Relaxed structures from a DFT study of an O vacancy near the interface of HfO2 on Si(001)

They can include metastable forms and reference structures, such as a clean host or a free molecule. Learned potentials proposed many of the starting structures, and made any amorphous part.

A periodic cell (H8Hf78O179Si208, charge +2), relaxed in HSE06:
473
Lattice="10.8885 10.8885 0 -10.8885 10.8885 0 -0.3885 -0.5417 31.6355" pbc="T T T"
O 1.339 9.355 0.172
O 1.333 20.245 0.167
O 1.21 4.163 0.303
O 1.205 15.037 0.27
Si -3.247 8.384 0.376
Si 7.631 8.38 0.38
Si 0.168 10.479 0.412
Si -5.506 10.723 0.43
Si 5.353 10.705 0.437
Si 0.166 21.368 0.43
Si 2.409 13.955 0.544
Si 2.406 3.072 0.574
Si -0.011 5.189 0.686
Si 2.393 8.223 0.706
Si 7.448 14.069 0.748
Si -5.046 15.85 0.732
Si 5.833 15.854 0.724
Si -0.008 16.07 0.659
Si 2.397 19.116 0.694
Si -3.434 14.064 0.755
Si 1.242 1.31 1.697
Si -1.554 9.47 1.692
Si 9.326 9.469 1.695
Si 1.244 12.199 1.683
Si 6.541 12.218 1.842
Si -1.576 4.016 1.937
Si 3.989 4.095 1.94
Si -4.184 6.791 1.884
Si 6.706 6.788 1.893
Si -6.945 9.504 1.871
Si 3.933 9.496 1.892
Si -4.337 12.22 1.857
Si -1.568 14.909 1.93
Si 3.982 14.981 1.925
Si 1.152 6.747 1.989
Si 1.152 17.632 1.967
Si -2.857 10.861 3.117
Si 8.022 10.863 3.113
Si -0.15 2.597 3.16
Si -5.592 8.122 3.223
Si 5.297 8.116 3.233
Si -0.252 8.153 3.21
Si -8.318 10.901 3.181
Si 2.561 10.905 3.185
Si -0.145 13.487 3.153
Si -0.251 19.034 3.201
Si 2.606 5.438 3.282
Si -2.829 5.47 3.292
Si -5.653 13.541 3.293
Si 5.228 13.54 3.283
Si 2.601 16.326 3.27
Si -2.821 16.356 3.293
Si 1.211 4.008 4.532
Si -4.205 9.505 4.524
Si 1.172 9.519 4.52
Si 6.684 9.505 4.525
Si -1.512 12.181 4.543
Si 9.37 12.179 4.542
Si 1.212 14.898 4.529
Si 1.174 20.403 4.511
Si 3.933 6.797 4.629
Si -6.995 12.197 4.633
Si 3.891 12.199 4.632
Si -4.238 14.945 4.57
Si 6.644 14.945 4.565
Si 3.932 17.687 4.617
Si -1.493 6.796 4.656
Si -1.488 17.684 4.655
Si -0.111 5.39 5.926
Si -2.885 8.162 5.946
Si 2.537 8.163 5.917
Si 8.007 8.161 5.944
Si -5.575 10.835 5.917
Si -0.168 10.844 5.928
Si 5.313 10.836 5.915
Si 10.721 10.84 5.921
Si -2.862 13.569 5.902
Si 8.022 13.569 5.899
Si -0.108 16.279 5.925
Si 5.29 16.296 5.946
Si 2.537 19.05 5.913
Si 2.544 2.688 5.956
Si 5.294 5.405 5.951
Si 2.544 13.58 5.956
Si 1.185 1.317 7.284
Si -1.497 4.037 7.258
Si 3.927 4.043 7.307
Si -4.234 6.783 7.284
Si 1.228 6.763 7.297
Si 6.659 6.781 7.283
Si -6.956 9.488 7.266
Si -1.514 9.494 7.311
Si 3.936 9.489 7.265
Si 9.377 9.492 7.308
Si -4.223 12.208 7.279
Si 1.186 12.21 7.287
Si 6.666 12.207 7.277
Si -1.496 14.928 7.259
Si 3.926 14.937 7.307
Si 1.228 17.653 7.297
Si -0.153 2.689 8.64
Si -2.848 5.415 8.603
Si -5.612 8.123 8.637
Si 5.281 8.12 8.633
Si -8.313 10.853 8.613
Si 2.581 10.854 8.61
Si -0.155 13.58 8.642
Si 5.305 13.564 8.645
Si -2.847 16.303 8.607
Si 2.585 5.41 8.677
Si -0.15 8.118 8.652
Si -2.874 10.855 8.668
Si 8.018 10.853 8.665
Si -5.585 13.562 8.65
Si 2.583 16.303 8.68
Si -0.149 19.008 8.654
Si -1.497 1.338 10.004
Si 1.211 4.031 10.018
Si -4.201 4.067 9.96
Si -1.501 6.739 10.005
Si -6.929 6.768 10.033
Si 3.969 6.759 10.027
Si -9.648 9.488 9.98
Si -4.26 9.479 10.004
Si 1.248 9.486 9.971
Si 6.63 9.477 9.999
Si -6.972 12.196 9.995
Si -1.501 12.23 10.005
Si 3.919 12.2 9.991
Si 1.206 14.923 10.018
Si -4.201 14.955 9.965
Si -1.504 17.632 10.008
Si -0.099 -0.019 11.33
Si -2.837 2.74 11.332
Si -2.911 8.072 11.333
Si 7.974 8.077 11.338
Si -0.093 10.87 11.313
Si -2.846 13.626 11.342
Si 2.574 2.663 11.379
Si -5.556 5.378 11.361
Si -0.127 5.398 11.39
Si 5.336 5.377 11.371
Si -8.298 8.143 11.365
Si 2.6 8.136 11.35
Si -5.632 10.838 11.367
Si 5.261 10.839 11.358
Si 2.574 13.555 11.372
Si -0.136 16.288 11.391
Si -1.488 9.469 12.543
Si 9.379 9.479 12.563
Si -4.278 12.293 12.616
Si 6.613 12.301 12.601
Si 3.973 4.003 12.714
Si 1.296 6.744 12.709
Si 3.961 14.907 12.705
Si 1.272 17.64 12.715
Si 1.235 1.311 12.781
Si -1.478 4.044 12.775
Si -4.228 6.707 12.774
Si 6.662 6.714 12.785
Si -6.969 9.475 12.783
Si 3.919 9.475 12.766
Si 1.231 12.202 12.766
Si -1.49 14.94 12.778
Si -2.853 10.898 13.764
Si 8.023 10.926 13.787
Si -0.146 8.134 13.913
Si -0.176 19.024 13.931
Si 2.697 5.385 14.097
Si -5.627 8.055 14.114
Si 5.26 8.074 14.115
Si -5.593 13.551 14.133
Si -0.086 13.605 14.142
Si 5.296 13.563 14.1
Si 2.676 16.282 14.092
Si -0.074 2.72 14.158
Si -2.851 5.355 14.173
Si 2.58 10.849 14.165
Si -8.298 10.86 14.189
Si -2.858 16.248 14.192
Si -4.151 9.553 15.102
Si 6.703 9.595 15.125
Si -1.602 12.185 15.242
Si -1.602 1.315 15.272
Si -1.354 6.743 15.352
Si -9.729 9.403 15.379
Si 1.165 9.404 15.389
Si -1.396 17.657 15.397
Si 1.37 4.065 15.534
Si 3.988 12.184 15.541
Si 1.33 14.969 15.515
Si -4.259 3.997 15.551
Si -6.921 6.703 15.625
Si 3.984 6.711 15.62
Si -6.866 12.152 15.599
Si -4.253 14.884 15.579
Si -2.698 8.314 16.38
Si 8.149 8.37 16.409
Si -0.514 10.591 16.512
Si 10.393 10.602 16.518
Si 2.036 7.608 16.618
Si 2.024 18.509 16.622
Si 0.385 5.86 16.686
Si -5.26 10.786 16.734
Si 5.58 10.874 16.728
Si -3.161 13.131 16.725
Si 7.714 13.166 16.74
Si 0.368 16.765 16.696
Si 3.004 2.964 16.925
Si 2.939 13.836 16.883
Si 5.227 5.206 17.097
Si 5.193 16.038 17.07
O -1.653 9.469 17.17
O 9.213 9.524 17.176
O -3.744 7.584 17.347
O -4.165 11.923 17.265
O 6.678 11.981 17.3
O 7.027 7.728 17.359
O 4.096 4.053 17.61
O 4.068 14.878 17.565
H -2.484 2.828 17.933
O -5.719 9.739 17.895
H -2.468 13.679 17.917
O -0.195 0.42 17.991
H 2.219 8.052 18.019
O 5.029 9.912 17.973
O -0.269 11.322 17.978
H 2.156 19 18.011
O -0.005 5.455 18.206
O 0.004 16.342 18.225
O 2.396 13.2 18.3
O -8.411 13.272 18.384
O -5.046 5.679 18.477
O -5.02 16.638 18.516
Hf -4.929 8.019 18.874
Hf 5.995 8.123 19.013
Hf -1.646 10.226 19.236
Hf 9.235 10.301 19.233
Hf 1.075 1.357 19.449
O -6.969 7.5 19.436
O -3.258 9.104 19.419
O 7.729 9.076 19.424
Hf 0.972 12.308 19.433
O 1.655 10.32 19.547
O 3.92 7.904 19.579
O -9.118 10.314 19.649
Hf 3.654 10.001 19.716
O -0.218 2.856 19.826
O -2.743 11.811 19.828
O -0.303 13.803 19.794
Hf -0.738 4.872 19.937
O -2.287 6.181 19.892
O 8.112 11.823 19.886
O -5.682 12.831 19.877
O -2.209 17.203 19.864
O 4.335 11.933 19.958
O 5.961 13.888 20.041
Hf -0.741 15.834 19.953
Hf 3.949 13.987 20.169
Hf -7.118 14.154 20.187
O -0.825 8.776 20.307
Hf -7.56 9.228 20.339
O -0.779 19.746 20.262
Hf -4.072 4.983 20.391
O 2.453 15.368 20.428
Hf -3.98 16.14 20.432
O 2.396 4.73 20.544
O -2.476 14.75 20.467
O -2.379 3.797 20.555
O 5.483 9.732 20.618
O -5.677 9.794 20.566
O -4.413 7.176 20.677
O 6.564 7.237 20.75
O -0.422 11.312 20.747
O -0.376 0.446 20.792
Hf -4.533 11.51 20.755
Hf 6.267 11.767 20.788
O 4.889 4.92 20.885
O -8.661 12.909 21.006
O 4.806 15.933 21.029
Hf 3.217 17.244 21.025
Hf 3.27 6.663 21.134
Hf -2.57 7.848 21.137
O 2.058 12.828 21.062
O 1.691 18.81 21.205
Hf -2.431 18.86 21.205
Hf -1.717 12.975 21.274
Hf -1.687 2.08 21.355
Hf 0.82 9.624 21.466
O 0.474 16.324 21.494
O 0.255 5.293 21.604
O 1.499 7.674 21.573
Hf -10.228 9.686 21.594
O 2.94 10.059 21.637
O -3.413 9.912 21.888
O 7.61 9.944 21.91
O -8.221 10.305 21.939
O -6.735 7.941 22.024
O -3.607 12.838 22.053
O 7.296 12.87 22.154
O 3.978 13.788 22.232
O 4.471 7.621 22.307
O -6.941 13.908 22.294
Hf 1.643 14.65 22.286
Hf 1.611 3.881 22.365
O -4.016 15.971 22.447
O -1.767 17.189 22.412
O -4.001 4.982 22.456
O -1.795 6.435 22.463
O -0.274 13.765 22.52
O -0.262 2.83 22.599
O -5.64 11.361 22.626
O 5.234 11.365 22.651
O -0.84 19.526 22.719
Hf -5.275 9.089 22.794
Hf 5.699 9.11 22.758
Hf 3.173 11.751 22.751
O 3.047 5.491 22.938
O -0.732 8.796 22.86
Hf -7.605 11.931 22.854
O 3.037 16.351 22.901
Hf 0.12 6.815 23.031
Hf 0.104 17.631 23.059
O -3.548 7.989 23.238
O 1.056 10.694 23.221
Hf 5.029 15.396 23.217
Hf -5.85 15.47 23.2
O 7.438 8.003 23.264
O -1.756 11.68 23.383
O -10.248 10.478 23.54
O 9.082 11.742 23.47
O 1.915 2.238 23.677
Hf -2.338 9.759 23.718
O 1.983 13.154 23.666
Hf 8.602 9.794 23.774
Hf -3.083 6.013 24.023
Hf -4.073 12.41 24.022
O 0.851 15.92 24.043
Hf -3.066 16.93 24.039
O 0.871 5.069 24.077
Hf 0.141 12.378 24.064
Hf 6.831 12.393 24.089
Hf 0.092 1.497 24.185
O -4.798 14.186 24.245
O 1.592 18.626 24.262
O 1.623 7.752 24.354
O -4.269 10.394 24.446
O 6.698 10.377 24.432
O 6.034 14.159 24.362
O 5.732 6.022 24.538
O -5.215 6.054 24.458
O -7.681 10.733 24.532
O 3.268 10.677 24.508
O -6.009 8.629 24.696
O 4.962 8.639 24.746
O -0.97 17.55 24.837
O -0.965 6.672 24.858
Hf 2.612 16.892 24.936
Hf 2.628 6.013 24.971
O 3.676 4.244 25.112
O 3.667 15.142 25.07
O -2.35 4.451 25.24
O -2.351 15.34 25.219
Hf -9.311 9.617 25.29
Hf 1.632 9.596 25.288
O -5.819 12.328 25.516
O 0.212 13.752 25.518
O 0.22 2.899 25.595
O 5.132 12.265 25.6
O -2.06 9.629 25.682
O 8.875 9.644 25.736
O -2.931 12.425 25.748
Hf -0.382 4.842 25.814
O -3.274 7.071 25.821
O 0.67 11.307 25.753
O 7.983 12.422 25.818
Hf -0.389 15.689 25.781
O -3.236 17.979 25.847
Hf 4.76 10.316 25.904
Hf -6.139 10.355 25.862
O -10.134 11.366 25.899
Hf -5.243 7.311 26.094
Hf 5.673 7.304 26.113
Hf 4.354 13.898 26.434
O -7.254 6.858 26.463
O 3.664 6.868 26.493
Hf -6.575 13.893 26.494
O 1.399 16.577 26.516
O 1.416 5.707 26.562
Hf -1.505 7.796 26.574
Hf -1.491 18.677 26.619
O 0.308 8.745 26.723
O 0.336 19.602 26.725
O -7.833 9.518 26.776
O 3.033 9.527 26.785
Hf -3.111 14.19 26.847
Hf -3.098 3.315 26.891
O -4.965 4.19 26.896
O -4.971 15.057 26.893
O -4.725 9.218 27.001
O 6.201 9.223 27.053
Hf -2.898 10.783 27.298
O 2.48 13.606 27.341
O -1.12 14.291 27.345
Hf 0.462 1.867 27.436
O 2.462 2.745 27.419
O -1.121 3.434 27.403
Hf 8.007 10.786 27.359
Hf 0.459 12.726 27.351
O -1.009 6.033 27.523
O -0.998 16.888 27.509
O -1.078 0.521 27.922
O -6.407 11.277 27.902
O -1.09 11.404 27.855
O 4.482 11.23 27.952
O -3.79 12.605 28.02
Hf 2.355 6.707 28.146
O 6.107 6.749 28.114
O -4.809 6.759 28.09
O 7.103 12.613 28.075
Hf 2.311 17.565 28.111
O -2.022 8.93 28.2
O 8.908 8.921 28.235
O 1.409 11.127 28.522
O -9.461 11.132 28.607
O -3.09 4.369 28.749
O 3.672 5.301 28.694
Hf -0.096 9.747 28.698
O -3.069 15.228 28.725
O 3.653 16.183 28.659
Hf -0.071 20.639 28.744
Hf -7.766 9.951 28.771
Hf 3.101 9.96 28.823
O 4.711 13.848 28.75
O -6.162 13.858 28.781
Hf -5.064 4.911 28.884
Hf -5.042 15.785 28.891
O -9.248 8.479 28.975
O 1.615 8.499 28.987
Hf -0.819 15.517 29.031
Hf -0.81 4.68 29.064
O -3.978 10.453 29.141
O 0.51 13.873 29.081
O 0.503 3.033 29.159
Hf 2.47 3.67 29.233
O 1.193 5.421 29.198
O 4.318 8.425 29.204
O -6.514 8.482 29.249
Hf -4.538 8.493 29.184
Hf 6.31 8.489 29.205
O 6.907 10.449 29.191
Hf 2.479 14.517 29.169
O 1.184 16.263 29.16
Hf -5.258 12.071 29.281
Hf 5.622 12.071 29.301
O -3.419 7.362 30.478
O 7.462 7.367 30.481
O -0.668 10.246 30.529
O 10.207 10.254 30.552
O 4.419 10.84 30.644
O -6.414 10.891 30.65
O 2.768 13.314 30.736
O -5.54 4.844 30.796
O -8.115 13.332 30.771
O -5.506 15.736 30.805
H -3.628 13.182 30.905
H 7.26 13.19 30.9
O -1.107 15.997 30.922
O -1.109 5.135 30.956
H 2.654 7.01 31.181
H 2.65 17.903 31.165
O -4.783 9.033 31.566
O 6.066 9.008 31.565

A periodic cell (H8Hf78O179Si208, charge +1, net moment 1 μB), relaxed in HSE06:
473
Lattice="10.8885 10.8885 0 -10.8885 10.8885 0 -0.3885 -0.5417 31.6355" pbc="T T T"
O 1.346 9.362 0.173
O 1.34 20.245 0.168
O 1.198 4.153 0.302
O 1.194 15.034 0.291
Si -3.241 8.391 0.4
Si 7.639 8.388 0.397
Si 0.166 10.479 0.409
Si -5.501 10.726 0.441
Si 5.372 10.718 0.449
Si 0.17 21.37 0.41
Si 2.399 3.069 0.574
Si 2.4 13.955 0.562
Si -0.019 5.187 0.667
Si 2.398 8.229 0.709
Si -5.049 15.854 0.732
Si 5.837 15.854 0.736
Si -0.019 16.072 0.662
Si 2.401 19.118 0.701
Si -3.434 14.071 0.765
Si 7.45 14.07 0.766
Si 1.235 1.311 1.696
Si -1.551 9.481 1.707
Si 9.334 9.482 1.7
Si 1.234 12.2 1.692
Si -1.578 4.028 1.944
Si 3.982 4.102 1.938
Si -4.188 6.797 1.897
Si 6.7 6.795 1.899
Si -6.947 9.512 1.879
Si 3.936 9.508 1.894
Si -4.34 12.229 1.868
Si 6.543 12.226 1.867
Si -1.576 14.918 1.945
Si 3.978 14.988 1.934
Si 1.143 6.751 1.976
Si 1.145 17.638 1.968
Si -2.859 10.873 3.128
Si 8.027 10.871 3.125
Si -0.153 2.606 3.163
Si -5.597 8.131 3.232
Si 5.292 8.126 3.238
Si -0.252 8.157 3.215
Si -8.325 10.909 3.186
Si 2.557 10.911 3.19
Si -0.152 13.495 3.162
Si -0.251 19.045 3.206
Si 2.597 5.447 3.278
Si -2.832 5.478 3.302
Si -5.66 13.552 3.298
Si 5.224 13.551 3.297
Si 2.595 16.335 3.275
Si -2.831 16.367 3.304
Si 1.204 4.02 4.535
Si -4.211 9.518 4.531
Si 1.167 9.527 4.527
Si 6.678 9.516 4.532
Si 1.204 14.91 4.535
Si 1.169 20.415 4.52
Si 3.922 6.809 4.631
Si -7.004 12.21 4.638
Si -1.521 12.195 4.554
Si 3.881 12.211 4.641
Si 9.366 12.193 4.552
Si -4.249 14.957 4.58
Si 6.637 14.958 4.577
Si 3.922 17.7 4.624
Si -1.499 6.809 4.663
Si -1.496 17.699 4.66
Si -0.117 5.403 5.932
Si 2.53 8.175 5.926
Si -5.584 10.849 5.923
Si 5.304 10.848 5.923
Si -0.176 10.855 5.934
Si 10.716 10.854 5.93
Si -2.873 13.583 5.913
Si 8.015 13.583 5.91
Si -0.117 16.292 5.931
Si 2.53 19.064 5.922
Si 2.536 2.702 5.961
Si 5.282 5.419 5.958
Si -2.893 8.176 5.953
Si 7.999 8.174 5.953
Si 2.534 13.594 5.964
Si 5.282 16.312 5.954
Si 1.176 1.335 7.292
Si -1.507 4.055 7.267
Si 3.915 4.059 7.316
Si -4.245 6.802 7.292
Si 1.216 6.778 7.306
Si 6.647 6.797 7.291
Si -6.966 9.506 7.274
Si -1.526 9.51 7.318
Si 3.924 9.505 7.275
Si 9.367 9.509 7.316
Si -4.236 12.223 7.289
Si 1.172 12.227 7.293
Si 6.654 12.224 7.286
Si -1.507 14.945 7.268
Si 3.916 14.955 7.314
Si 1.217 17.668 7.304
Si -0.163 2.707 8.648
Si -2.86 5.435 8.61
Si -5.622 8.143 8.647
Si 5.269 8.138 8.643
Si -8.322 10.872 8.622
Si 2.566 10.876 8.618
Si -2.86 16.32 8.615
Si 2.572 5.427 8.687
Si -0.164 8.136 8.66
Si -2.887 10.87 8.677
Si 8.007 10.871 8.673
Si -5.599 13.579 8.66
Si -0.169 13.596 8.652
Si 5.293 13.584 8.653
Si 2.574 16.321 8.687
Si -0.16 19.025 8.661
Si -1.511 1.359 10.012
Si -4.215 4.09 9.967
Si 1.196 4.051 10.028
Si -6.942 6.79 10.043
Si -1.518 6.761 10.016
Si 3.952 6.78 10.036
Si -9.66 9.51 9.987
Si -4.277 9.5 10.018
Si 1.226 9.512 9.978
Si 6.617 9.498 10.007
Si -6.987 12.216 10.008
Si -1.522 12.248 10.017
Si 3.902 12.225 9.998
Si 1.197 14.941 10.022
Si -4.216 14.974 9.973
Si -1.516 17.651 10.014
Si -0.111 0.004 11.337
Si -2.852 2.764 11.338
Si -2.931 8.092 11.348
Si 7.963 8.099 11.345
Si -0.118 10.889 11.329
Si 2.561 2.687 11.392
Si -5.57 5.401 11.372
Si -0.145 5.42 11.397
Si 5.322 5.397 11.38
Si -8.311 8.169 11.374
Si 2.581 8.165 11.351
Si -5.649 10.86 11.384
Si 5.246 10.866 11.361
Si -2.87 13.641 11.355
Si 2.559 13.579 11.386
Si -0.143 16.306 11.392
Si -1.521 9.496 12.566
Si 9.369 9.502 12.57
Si -4.312 12.324 12.643
Si 6.595 12.33 12.604
Si 3.958 4.03 12.727
Si 1.271 6.78 12.707
Si 3.948 14.933 12.72
Si 1.259 17.662 12.718
Si 1.217 1.337 12.791
Si -1.497 4.068 12.784
Si -4.249 6.73 12.793
Si 6.651 6.737 12.79
Si -6.992 9.504 12.801
Si 3.902 9.503 12.764
Si 1.211 12.223 12.777
Si -1.498 14.954 12.772
Si -2.896 10.921 13.792
Si 8.011 10.957 13.783
Si -0.177 8.154 13.925
Si -0.183 19.046 13.936
Si 2.685 5.439 14.086
Si -5.658 8.075 14.133
Si 5.248 8.11 14.109
Si 5.282 13.585 14.115
Si 2.663 16.316 14.105
Si -0.089 2.751 14.167
Si -2.872 5.374 14.189
Si -8.319 10.894 14.209
Si 2.562 10.87 14.171
Si -5.632 13.579 14.171
Si -0.109 13.624 14.155
Si -2.856 16.264 14.181
Si -4.207 9.584 15.136
Si 6.695 9.625 15.121
Si -1.622 1.342 15.275
Si -1.629 12.203 15.263
Si -1.392 6.774 15.374
Si -9.746 9.43 15.388
Si 1.143 9.422 15.39
Si -1.404 17.671 15.392
Si 1.351 4.135 15.512
Si 3.973 12.2 15.549
Si 1.322 14.993 15.512
Si -4.28 4.021 15.574
Si 3.978 6.757 15.616
Si -4.244 14.917 15.575
Si -6.943 6.73 15.659
Si -6.943 12.207 15.657
Si -2.761 8.331 16.401
Si 8.132 8.38 16.395
Si -0.544 10.594 16.516
Si 10.361 10.613 16.509
Si 2.022 7.638 16.625
Si 0.358 5.899 16.702
Si 5.569 10.889 16.735
Si -3.199 13.14 16.742
Si 0.358 16.782 16.7
Si 1.999 18.551 16.655
Si -5.343 10.825 16.754
Si 7.697 13.185 16.754
Si 2.971 3.093 16.944
Si 2.917 13.851 16.888
Si 5.268 5.278 17.079
Si 5.17 16.059 17.104
O -1.689 9.476 17.168
O 9.204 9.509 17.166
O 6.998 7.749 17.333
O -4.22 11.94 17.271
O 6.658 12.003 17.311
O -3.829 7.615 17.35
O 4.169 4.104 17.543
O 4.047 14.888 17.574
H -2.5 2.842 17.948
O -5.842 9.774 17.931
H -2.518 13.677 17.944
O -0.262 0.426 17.98
H 2.216 8.095 18.019
O 5.022 9.918 17.969
O -0.281 11.301 17.985
H 2.053 19.072 18.072
O -0.02 5.477 18.215
O -0.007 16.321 18.209
O 2.344 13.202 18.279
O 2.371 2.766 18.431
O -5.078 5.686 18.52
O 5.873 5.806 18.521
O -8.494 10.992 18.523
Hf -4.924 7.955 18.993
Hf 6 8.112 19.023
Hf -1.641 10.192 19.245
Hf 9.285 10.25 19.246
Hf 1.113 1.394 19.334
O -6.987 7.614 19.446
O -3.223 9.034 19.431
O 7.749 9.037 19.43
Hf 0.966 12.288 19.437
Hf -7.476 9.673 19.492
O 1.654 10.308 19.546
O 3.92 7.905 19.582
O -0.284 2.847 19.739
Hf 3.661 10.016 19.714
O -2.778 11.746 19.835
O -5.842 12.605 19.841
O -0.369 13.726 19.771
Hf -0.754 4.839 19.939
O -2.316 6.137 19.884
O 8.151 11.76 19.908
Hf -0.793 15.752 19.913
O -2.223 17.164 19.879
O 4.331 11.944 19.968
O 5.972 13.866 20.088
Hf 3.932 14.029 20.224
Hf -7.105 14.116 20.174
O -0.795 8.727 20.284
O -0.771 19.66 20.29
Hf -4.066 4.933 20.452
O -5.645 9.636 20.516
O -2.528 14.689 20.465
O 2.442 15.413 20.483
Hf -3.975 16.126 20.463
O -2.368 3.759 20.646
O 2.454 4.743 20.563
O 5.484 9.736 20.612
O -0.207 0.346 20.66
O -4.395 7.128 20.752
O 6.551 7.23 20.775
O -0.433 11.265 20.755
Hf -4.581 11.399 20.754
Hf 6.279 11.77 20.798
O -5.949 15.711 20.874
O 2.167 2.072 20.97
O 4.787 15.918 21.046
Hf 3.257 6.66 21.128
O 2.056 12.844 21.051
Hf 3.248 17.409 21.082
Hf -2.525 7.815 21.163
Hf -2.453 18.846 21.232
Hf -1.611 2.009 21.325
O -8.216 10.338 21.279
Hf -1.762 12.913 21.287
Hf 0.815 9.594 21.461
O 0.281 16.114 21.53
Hf 0.771 20.369 21.541
O 0.283 5.264 21.578
O 1.504 7.648 21.576
O 2.927 10.059 21.636
O 1.463 18.46 21.643
O -3.413 9.844 21.881
O 7.582 9.904 21.918
O -3.674 12.771 22.049
O 7.373 12.794 22.195
Hf 1.659 3.844 22.335
O 4.451 7.618 22.308
O -6.63 7.683 22.273
O -6.901 13.794 22.264
O 3.994 13.756 22.258
Hf 1.606 14.656 22.28
O -1.799 17.237 22.434
O -0.191 2.794 22.549
O -4.022 4.935 22.492
O -1.792 6.352 22.453
O -0.312 13.675 22.525
O -4.009 15.933 22.474
O -5.723 11.232 22.569
O 5.234 11.37 22.644
Hf 3.169 11.747 22.746
Hf -7.721 11.751 22.696
O -0.774 8.728 22.814
Hf -5.284 8.997 22.775
Hf 5.68 9.09 22.76
O -0.807 19.577 22.826
O 3.093 5.452 22.933
O 2.994 16.281 22.926
Hf 0.118 6.761 23.02
Hf 0.107 17.586 23.025
O 1.013 10.621 23.246
Hf -5.847 15.381 23.198
Hf 4.979 15.409 23.223
O -3.518 7.941 23.265
O 7.4 7.986 23.291
O -9.817 10.567 23.311
O 9.296 11.592 23.348
O -1.793 11.636 23.374
O 2.021 2.217 23.651
Hf -2.352 9.712 23.721
O 1.956 13.111 23.655
Hf 8.569 9.77 23.773
Hf -3.086 5.973 24.032
Hf -4.097 12.362 24.023
Hf 0.208 1.441 24.098
O 0.89 5.034 24.056
Hf 0.12 12.337 24.062
Hf 6.738 12.394 24.085
O 0.827 15.891 24.057
Hf -3.074 16.916 24.058
O 1.617 7.711 24.344
O -4.789 14.148 24.303
O -4.276 10.356 24.436
O 6.65 10.367 24.449
O -7.571 10.57 24.408
O 5.977 14.149 24.387
O 1.589 18.586 24.358
O -5.197 5.993 24.507
O 5.717 5.978 24.541
O 3.271 10.629 24.482
O -5.941 8.553 24.743
O -0.96 6.626 24.849
O 4.948 8.591 24.752
Hf 2.642 5.98 24.949
Hf 2.589 16.857 24.945
O -0.98 17.52 24.86
O 3.679 4.206 25.095
O 3.645 15.111 25.094
O -2.344 4.402 25.218
O -2.361 15.309 25.223
Hf -9.233 9.557 25.255
Hf 1.631 9.565 25.267
O 0.241 2.839 25.537
O -5.816 12.266 25.509
O 0.193 13.711 25.519
O 5.079 12.237 25.584
O -2.053 9.583 25.682
O 8.857 9.605 25.735
O -2.933 12.383 25.738
O 7.969 12.394 25.739
Hf -0.372 4.782 25.779
Hf -6.087 10.292 25.839
O -10.135 11.282 25.807
O 0.683 11.271 25.765
Hf -0.4 15.66 25.783
O -3.259 7.012 25.85
Hf 4.766 10.278 25.891
O -3.248 17.943 25.873
Hf -5.234 7.241 26.121
Hf 5.662 7.259 26.113
Hf 4.348 13.877 26.436
O 1.417 5.642 26.536
O -7.259 6.814 26.486
O 3.648 6.827 26.497
Hf -6.567 13.848 26.457
O 1.391 16.514 26.539
Hf -1.494 7.746 26.574
Hf -1.474 18.643 26.6
O 0.319 8.7 26.721
O -7.811 9.497 26.745
O 0.341 19.588 26.728
O 3.037 9.49 26.774
Hf -3.12 14.155 26.831
Hf -3.1 3.271 26.851
O -4.983 15.022 26.897
O 5.928 15.052 26.902
O -4.683 9.183 27.023
O 6.202 9.191 27.052
Hf -2.893 10.743 27.297
Hf 8.007 10.735 27.333
Hf 0.457 12.692 27.347
O -1.133 14.254 27.349
Hf 0.469 1.812 27.372
O 2.472 2.687 27.379
O -1.117 3.373 27.352
O 2.478 13.567 27.351
O -0.996 5.971 27.508
O -1 16.859 27.524
O -1.067 0.48 27.87
O -6.386 11.231 27.898
O 4.486 11.196 27.942
O -1.083 11.359 27.853
O -3.787 12.57 28.008
O 7.1 12.566 28.016
Hf 2.315 6.639 28.121
O -4.796 6.719 28.13
O 6.088 6.719 28.126
Hf 2.302 17.511 28.114
O -2.009 8.881 28.203
O 8.908 8.892 28.23
O 1.413 11.087 28.533
O -9.449 11.094 28.55
O -3.073 4.308 28.736
O 3.653 5.26 28.688
Hf -0.088 9.707 28.695
Hf -7.753 9.916 28.748
O -3.082 15.195 28.722
O 3.653 16.141 28.677
Hf -0.062 20.604 28.706
Hf 3.105 9.916 28.792
O -6.174 13.819 28.782
O 4.721 13.815 28.764
Hf -5.052 4.865 28.891
Hf -5.056 15.751 28.884
Hf -0.824 4.606 29.034
O -9.226 8.444 28.964
O 1.628 8.445 28.976
Hf -0.833 15.482 29.03
O 0.5 2.96 29.107
O 0.5 13.836 29.084
Hf 2.468 3.609 29.199
O 1.18 5.349 29.184
Hf -4.507 8.472 29.189
Hf 6.341 8.465 29.198
O -3.951 10.432 29.159
O 6.93 10.425 29.185
Hf 2.468 14.482 29.175
O 1.178 16.221 29.184
O 4.363 8.45 29.26
O -6.48 8.485 29.263
Hf -5.252 12.039 29.271
Hf 5.632 12.033 29.281
O -3.392 7.368 30.51
O 7.477 7.366 30.505
O -0.673 10.225 30.524
O 10.228 10.242 30.527
O -6.403 10.893 30.664
O 4.457 10.872 30.668
O -5.516 4.833 30.807
O -8.131 13.311 30.77
O 2.756 13.303 30.757
O -5.509 15.726 30.804
O -1.115 5.097 30.927
H -3.615 13.188 30.921
H 7.263 13.187 30.92
O -1.122 15.977 30.923
H 2.66 7.012 31.188
H 2.661 17.901 31.178
O -4.776 9.035 31.595
O 6.09 9.023 31.597
